Relaxed crystal structures

Al2VO5 (Cmcm), relaxed in r2SCAN:
{"group": "Cmcm", "cell": {"a": 3.605, "b": 9.345, "c": 9.414}, "sites": [["Al", "8f", 0, 0.1398, 0.0589], ["V", "4c", 0, 0.8111, 0.25], ["O", "4c", 0, 0.2332, 0.25], ["O", "8f", 0, 0.0461, 0.6185], ["O", "8f", 0, 0.3128, 0.5693]]}

Al2TiO5 (P2/m), relaxed in r2SCAN:
{"group": "P2/m", "cell": {"a": 10.232, "b": 2.936, "c": 11.078, "beta": 99.07}, "sites": [["Ti", "1a", 0, 0, 0], ["Ti", "1c", 0, 0, 0.5], ["Ti", "2n", 0.6776, 0.5, 0.4139], ["Al", "2n", 0.3022, 0.5, 0.0822], ["Al", "2m", 0.3829, 0, 0.3196], ["Al", "2m", 0.6015, 0, 0.1452], ["Al", "2n", 0.0905, 0.5, 0.2628], ["O", "2n", 0.996, 0.5, 0.1162], ["O", "2m", 0.1914, 0, 0.043], ["O", "2n", 0.6348, 0.5, 0.0685], ["O", "2m", 0.426, 0, 0.1511], ["O", "2n", 0.2627, 0.5, 0.2526], ["O", "2m", 0.6905, 0, 0.2953], ["O", "2n", 0.494, 0.5, 0.3603], ["O", "2n", 0.8793, 0.5, 0.4542], ["O", "2m", 0.6744, 0, 0.5274], ["O", "2m", 0.0527, 0, 0.3342]]}

Al2TiO5 (C2/m), relaxed in r2SCAN:
{"group": "C2/m", "cell": {"a": 11.808, "b": 2.933, "c": 10.271, "beta": 92.5}, "sites": [["Al", "4i", 0.5609, 0, 0.1588], ["Al", "4i", 0.8253, 0, 0.0965], ["Ti", "4i", 0.2385, 0, 0.3699], ["O", "4i", 0.9815, 0, 0.1352], ["O", "4i", 0.6651, 0, 0.0342], ["O", "4i", 0.6332, 0, 0.3106], ["O", "4i", 0.3025, 0, 0.2051], ["O", "4i", 0.8222, 0, 0.4433]]}

Al2HfO5 (P2/m), relaxed in r2SCAN:
{"group": "P2/m", "cell": {"a": 10.568, "b": 3.062, "c": 11.145, "beta": 97.47}, "sites": [["Hf", "1a", 0, 0, 0], ["Hf", "1c", 0, 0, 0.5], ["Hf", "2n", 0.6741, 0.5, 0.413], ["Al", "2n", 0.3039, 0.5, 0.0801], ["Al", "2m", 0.3836, 0, 0.3132], ["Al", "2m", 0.596, 0, 0.1393], ["Al", "2n", 0.1013, 0.5, 0.2621], ["O", "2n", 1.0014, 0.5, 0.1237], ["O", "2m", 0.1988, 0, 0.0405], ["O", "2n", 0.6287, 0.5, 0.0673], ["O", "2m", 0.4261, 0, 0.1481], ["O", "2n", 0.2655, 0.5, 0.2457], ["O", "2m", 0.6827, 0, 0.2863], ["O", "2n", 0.4851, 0.5, 0.3548], ["O", "2n", 0.878, 0.5, 0.4452], ["O", "2m", 0.675, 0, 0.5354], ["O", "2m", 0.0678, 0, 0.3311]]}

Al2TiO5 (Amm2), relaxed in r2SCAN:
{"group": "Amm2", "cell": {"a": 9.535, "b": 3.625, "c": 9.445}, "sites": [["Al", "2a", 0, 0, 0.184], ["Al", "2b", 0.5, 0, 0.8032], ["Ti", "4c", 0.3091, 0, 0.1228], ["Al", "4c", 0.1782, 0, 0.8536], ["O", "2a", 0, 0, 0.7496], ["O", "2b", 0.5, 0, 0.2419], ["O", "4c", 0.1301, 0, 0.0401], ["O", "4c", 0.3626, 0, 0.9377], ["O", "4c", 0.1736, 0, 0.3034], ["O", "4c", 0.328, 0, 0.6792]]}
